Relaxed structures from a DFT study of amorphous Al3Sc; melt-quenched

They can include metastable forms, forms that only their symmetry keeps from distorting, and reference structures, such as a clean host or a free molecule. Many lattices were held, and may come from another functional. Learned potentials proposed many of the starting structures, and made any amorphous part.

A cell of the glass (105 Al and 35 Sc atoms), relaxed in PBEsol with its volume free:
140
Lattice="13.6732 0 0 0 13.6732 0 0 0 13.6732" pbc="T T T"
Sc 3.895 1.009 0.144
Al 4.279 10.493 0.471
Al 9.809 10.641 0.635
Sc 12.536 2.096 0.734
Al 5.817 12.692 0.72
Al 1.75 2.971 0.851
Al 6.951 10.073 0.868
Al 8.419 12.807 0.916
Al 5.388 5.679 1.037
Al 11.107 13.067 1.027
Al 9.584 1.654 1.099
Al 13.091 11.266 1.077
Al 9.715 6.55 1.24
Al 0.495 7.211 1.264
Al 1.095 0.191 1.376
Al 11.594 8.837 1.385
Al 4.3 3.373 1.802
Al 10.901 4.205 1.826
Al 4.064 7.822 1.796
Sc 6.805 1.553 1.891
Al 7.636 4.497 1.859
Al 2.083 10.075 1.899
Sc 7.145 7.569 2.184
Al 13.59 4.342 2.331
Sc 3.483 12.526 2.369
Al 8.228 10.492 3.079
Al 11.252 0.91 3.196
Al 13.472 9.383 3.19
Sc 12.132 6.727 3.327
Sc 5.24 10.081 3.287
Sc 11.167 11.265 3.333
Al 0.536 12.087 3.325
Al 6.347 12.679 3.276
Al 0.048 1.652 3.442
Al 9.63 8.22 3.376
Al 4.469 1.239 3.524
Al 8.857 13.317 3.526
Al 9.017 2.489 3.638
Al 2.272 2.995 3.555
Sc 3.875 5.429 3.681
Al 9.447 5.371 3.69
Sc 2.142 8 3.821
Al 6.023 3.484 4.079
Al 0.912 5.402 4.475
Al 7.009 5.986 4.533
Al 2.598 10.888 4.536
Sc 11.731 3.685 4.643
Al 4.955 7.716 4.913
Sc 2.097 0.328 4.978
Al 7.486 8.74 5.109
Al 12.672 13.21 5.091
Sc 6.866 1.027 5.235
Al 11.248 9.022 5.224
Al 4.682 12.557 5.285
Sc 7.68 11.624 5.63
Al 3.81 2.886 5.727
Al 0.087 7.691 5.666
Sc 10.092 0.685 5.801
Sc 13.541 10.514 5.787
Al 0.936 3.06 5.908
Al 10.511 6.508 5.865
Sc 8.39 3.827 6.014
Al 2.809 6.533 6.216
Al 10.778 11.466 6.248
Al 4.821 10.071 6.288
Sc 5.408 5.121 6.607
Al 2.245 9.072 6.569
Al 12.626 1.495 6.766
Al 12.957 5.45 6.783
Al 8.071 6.395 7.137
Sc 2.432 11.847 7.261
Al 3.979 0.685 7.369
Al 10.747 3.188 7.385
Al 6.023 2.557 7.523
Al 6.053 8.006 7.581
Al 12.124 8.26 7.637
Sc 9.205 9.011 7.628
Al 1.333 0.911 7.717
Al 13.259 12.543 7.726
Al 6.462 13.298 7.672
Al 8.438 1.524 7.827
Al 2.537 4.377 7.774
Al 9.04 12.308 8.095
Al 6.702 10.62 8.198
Al 0.53 9.94 8.531
Sc 10.669 5.882 8.62
Sc 13.609 3.424 8.711
Al 4.066 6.459 8.725
Sc 1.051 6.905 8.74
Al 10.982 0.427 8.826
Al 8.348 4.092 8.824
Sc 3.769 9.312 8.954
Sc 11.349 10.951 9.078
Al 4.616 12.107 9.273
Al 4.894 4.031 9.379
Al 2.573 2.304 9.556
Sc 5.348 1.225 10.006
Al 10.965 3.291 10.019
Sc 7.009 6.448 9.971
Al 2.026 11.64 10.001
Al 8.763 10.521 10.129
Sc 0.008 0.25 10.184
Al 7.391 12.963 10.19
Al 8.811 1.621 10.388
Sc 12.531 8.372 10.375
Al 9.643 7.956 10.451
Al 6.422 9.28 10.461
Al 12.678 5.446 10.602
Al 1.791 4.751 10.722
Al 1.53 9.267 10.925
Al 2.932 0.166 11.014
Al 6.951 3.555 11.008
Al 3.292 7.253 11.086
Al 13.192 11.193 11.108
Al 9.452 5.313 11.193
Al 13.191 2.825 11.489
Al 4.057 10.276 11.547
Sc 10.055 12.622 11.688
Al 3.518 3.09 11.932
Al 5.072 5.403 11.856
Al 5.099 12.757 11.874
Al 0.72 6.949 12.021
Al 10.829 9.857 12.024
Al 10.716 1.615 12.209
Al 7.415 11.307 12.341
Sc 7.383 0.823 12.598
Al 1.254 1.213 12.628
Sc 11.544 7.036 12.847
Al 12.866 13.237 12.842
Al 11.16 4.186 12.862
Sc 5.495 8.044 12.915
Al 13.456 9.254 13.047
Sc 1.811 11.715 12.973
Al 7.495 5.927 13.058
Al 8.577 8.381 13.08
Al 8.533 3.447 13.176
Al 0.052 4.743 13.331
Al 5.81 3.165 13.355
Al 2.511 8.557 13.389
Sc 2.82 5.642 13.617

A cell of the glass (105 Al and 35 Sc atoms), relaxed in PBEsol with its volume free:
140
Lattice="13.6306 0 0 0 13.6306 0 0 0 13.6306" pbc="T T T"
Al 10.757 9.232 0.174
Sc 1.784 1.075 0.308
Al 12.869 13.096 0.273
Sc 6.271 9.366 0.547
Al 8.574 13.229 0.581
Al 4.096 7.487 0.652
Sc 4.166 4.345 0.776
Sc 8.342 4.554 0.824
Al 8.595 7.547 0.876
Sc 4.956 12.605 0.897
Al 1.799 6.208 1.067
Al 3.581 10.169 1.227
Al 9.692 2.03 1.328
Al 0.471 10.611 1.335
Al 8.75 10.636 1.373
Sc 6.758 1.747 1.456
Al 10.755 6.139 1.453
Al 13.226 2.346 1.613
Sc 13.032 7.897 1.586
Al 13.185 4.986 1.744
Al 6.309 6.552 1.71
Al 4.021 1.542 2.122
Al 2.483 12.448 2.115
Al 1.954 3.284 2.313
Sc 11.362 11.504 2.302
Al 2.039 8.431 2.636
Al 0.224 13.427 2.685
Al 11.476 0.852 2.798
Al 6.159 4.192 2.849
Al 10.523 8.691 2.932
Al 6.556 11.068 2.881
Sc 11.215 3.74 3.13
Al 3.972 5.979 3.058
Al 4.921 8.586 3.066
Al 7.702 8.601 3.164
Al 5.813 13.526 3.335
Al 8.528 3.113 3.433
Al 8.743 5.925 3.36
Sc 8.875 0.07 3.527
Sc 1.186 5.506 3.894
Al 4.127 11.612 4.03
Al 11.681 6.486 4.132
Al 2.737 0.391 4.239
Sc 0.904 11.076 4.226
Al 9.031 10.733 4.301
Al 13.6 8.383 4.402
Sc 3.949 3.248 4.512
Sc 0.359 2.191 4.641
Al 6.607 1.813 4.734
Al 6.311 6.86 4.795
Al 12.245 12.903 4.788
Al 3.17 9.372 4.967
Al 11.66 10.232 5.138
Al 10.945 1.757 5.269
Al 6.913 4.32 5.378
Sc 6.142 9.686 5.362
Al 9.736 4.49 5.452
Al 3.291 6.775 5.508
Al 7.271 12.459 5.526
Sc 9.301 7.885 5.577
Al 12.696 4.43 5.75
Al 4.884 0.087 5.881
Al 0.934 13.416 6.012
Al 0.607 6.629 6.264
Al 8.595 2.034 6.483
Sc 9.972 12.657 6.453
Al 2.744 1.618 6.698
Sc 2.957 11.658 6.739
Al 1.201 9.27 6.756
Sc 2.372 4.479 6.998
Al 5.17 5.471 6.972
Al 12.234 8.188 7.018
Al 8.307 10.151 7.113
Al 10.872 5.99 7.245
Al 12.419 0.552 7.321
Al 13.311 11.466 7.265
Sc 5.698 2.651 7.395
Al 6.826 7.713 7.471
Al 5.833 11.417 7.54
Sc 4.147 8.771 7.597
Sc 8.138 5.175 7.753
Sc 11.058 3.187 7.863
Al 10.997 10.225 7.98
Al 7.398 0.154 8.106
Al 0.474 2.701 8.083
Al 13.316 5.34 8.367
Al 2.046 7.052 8.389
Al 4.462 0.075 8.464
Al 9.386 7.942 8.537
Al 10.161 0.633 8.772
Sc 1.335 13.52 8.865
Al 9.012 11.607 9.084
Al 3.413 2.438 9.16
Al 8.348 2.61 9.151
Sc 0.012 9.433 9.447
Al 4.041 11.131 9.439
Sc 4.685 6.465 9.61
Al 10.203 5.16 9.752
Al 11.825 7.253 9.774
Sc 6.743 9.609 9.841
Al 12.701 1.433 9.905
Al 6.32 4.303 9.892
Al 1.998 4.67 9.875
Sc 11.909 12.26 9.881
Al 7.623 6.736 10.225
Al 2.878 8.742 10.212
Al 6.3 12.424 10.18
Sc 5.987 1.62 10.387
Al 0.761 6.879 10.729
Al 1.759 11.176 10.731
Al 10.457 2.512 10.83
Sc 10.379 9.678 10.822
Sc 12.801 4.232 10.879
Al 1.525 2.175 11.017
Sc 8.841 13.445 11.056
Sc 3.469 13.502 11.194
Al 4.071 3.846 11.418
Al 8.471 4.544 11.615
Al 0.553 13.376 11.612
Al 4.935 8.348 11.818
Al 12.648 8.36 12.115
Al 3.037 6.212 12.151
Al 8.115 8.52 12.176
Al 13.109 10.874 12.242
Al 4.752 11.004 12.15
Sc 10.353 6.633 12.284
Al 7.714 11.143 12.358
Al 6.49 0.062 12.557
Al 12.991 2.022 12.649
Al 8.453 2.077 12.637
Al 6.019 6.066 12.577
Al 6.284 3.453 12.743
Al 10.769 0.693 12.833
Al 10.487 11.734 12.841
Sc 1.754 8.831 12.93
Al 13.241 6.012 13.01
Al 4.437 1.665 13.116
Al 1.475 3.928 13.103
Al 2.224 11.863 13.229
Al 11.153 3.942 13.492

A cell of the glass (105 Al and 35 Sc atoms), relaxed in PBEsol with its volume free:
140
Lattice="13.6346 0 0 0 13.6346 0 0 0 13.6346" pbc="T T T"
Sc 13.232 12.85 0.055
Al 2.743 13.2 0.086
Al 6.442 6.815 0.466
Al 10.852 10.635 0.491
Al 10.705 4.677 0.575
Sc 2.042 10.348 0.648
Al 5.465 13.349 0.605
Al 2.557 6.289 0.717
Al 0.961 1.642 0.819
Al 11.907 1.864 0.86
Sc 11.461 7.807 0.903
Al 10.356 13.343 0.879
Al 4.603 4.324 1.102
Al 13.493 5.481 1.116
Al 8.898 2.732 1.335
Al 8.607 8.892 1.317
Al 6.204 2.343 1.503
Sc 6.358 10.696 1.837
Al 7.837 0.047 1.867
Al 13.196 10.115 1.88
Sc 3.485 1.404 2.177
Al 3.94 8.967 2.203
Al 9.081 11.441 2.291
Al 3.802 11.906 2.279
Al 1.098 12.51 2.385
Sc 1.835 3.982 2.66
Sc 1.273 7.645 2.749
Al 12.421 3.484 2.835
Sc 7.062 5.146 2.814
Al 11.977 12.587 2.905
Al 3.961 6.173 2.971
Al 10.612 1.513 3.146
Al 9.655 7.013 3.102
Al 6.201 7.987 3.138
Al 10.87 9.735 3.136
Al 0.687 1.242 3.388
Al 5.439 13.471 3.478
Al 2.103 10.274 3.637
Al 4.785 3.53 3.71
Al 9.637 4.248 3.678
Al 12.234 7.664 3.732
Sc 7.645 1.935 3.913
Al 13.575 5.529 4.092
Sc 8.221 9.582 4.297
Al 7.653 12.466 4.38
Al 2.828 2.253 4.81
Al 3.451 8.132 4.762
Sc 13.204 10.593 4.83
Sc 5.088 10.691 4.78
Sc 2.455 12.922 4.815
Al 10.278 11.45 5.114
Al 0.423 3.127 5.188
Al 5.269 6.149 5.221
Al 9.748 0.375 5.254
Al 11.25 3.072 5.422
Al 8.25 6.722 5.386
Sc 12.615 0.366 5.576
Al 6.558 3.829 5.566
Sc 2.393 5.519 5.611
Al 10.996 5.884 5.618
Al 0.719 7.944 5.566
Sc 10.91 8.777 5.987
Sc 5.038 0.961 6.077
Al 6.305 8.487 6.126
Al 2.483 10.218 6.276
Al 7.793 1.229 6.687
Al 4.19 3.547 6.747
Al 13.404 5.197 6.74
Sc 8.886 4.064 6.802
Al 6.621 12.131 6.81
Al 1.788 1.058 7.046
Al 0.688 12.077 7.145
Al 10.442 1.539 7.529
Sc 8.586 10.003 7.471
Al 11.439 11.481 7.453
Al 3.533 12.619 7.454
Al 12.903 2.704 7.587
Sc 3.938 7.882 7.557
Sc 6.397 5.778 7.725
Al 13.406 9.508 7.659
Al 1.768 3.644 7.777
Al 4.999 10.397 7.825
Al 9.256 7.004 7.863
Al 12.197 7.065 7.983
Al 1.299 7.045 8.098
Al 8.889 12.772 8.067
Al 6.393 2.903 8.158
Al 12.835 0.214 8.429
Al 10.97 4.638 8.373
Al 3.584 5.315 8.623
Al 6.598 8.414 8.743
Al 6.204 0.151 8.784
Al 11.01 9.198 8.934
Sc 2.153 10.263 9.13
Sc 3.824 1.695 9.322
Al 8.986 2.745 9.546
Al 1.656 13.214 9.488
Al 0.774 2.176 9.719
Sc 13.443 4.953 9.659
Al 10.668 0.092 9.794
Al 11.723 2.596 10.045
Al 8.234 5.466 10.011
Al 4.131 12.126 9.977
Sc 6.871 11.074 10.065
Sc 12.812 11.389 10.057
Al 10.814 6.736 10.214
Al 9.663 11.111 10.175
Al 5.436 4.328 10.317
Al 2.866 7.25 10.298
Al 4.575 9.302 10.263
Al 8.571 8.601 10.446
Sc 13.521 8.14 10.492
Al 6.667 2.134 10.717
Al 8.283 13.543 10.732
Al 2.556 3.829 10.796
Sc 6.093 7.034 11.105
Al 12.905 0.494 11.236
Al 10.327 4.373 11.469
Al 5.693 13.405 11.543
Al 1.653 11.849 11.735
Al 10.918 9.08 11.803
Al 2.176 9.28 11.782
Al 1.947 1.246 11.851
Al 1.265 5.841 11.979
Al 10.92 12.329 12.094
Sc 10.172 1.606 12.28
Al 12.268 6.123 12.346
Sc 13.272 3.236 12.387
Al 4.173 5.491 12.39
Sc 4.557 10.991 12.627
Sc 4.609 2.243 12.665
Sc 9.095 6.839 12.681
Al 6.96 9.256 12.747
Al 13.197 10.219 12.677
Sc 7.256 4.2 12.836
Al 7.467 1.272 13.069
Sc 8.051 11.972 13.111
Al 4.264 8.214 13.177
Al 2.273 3.699 13.494
Al 0.554 7.902 13.573
